Relaxed crystal structures

MnTcO3 (R-3), relaxed in HSE06:
{"group": "R-3", "cell": {"a": 5.236, "c": 14.247}, "sites": [["Mn", "6c", 0, 0, 0.3637], ["Tc", "6c", 0, 0, 0.1578], ["O", "18f", 0.3143, 0.018, 0.2442]]}
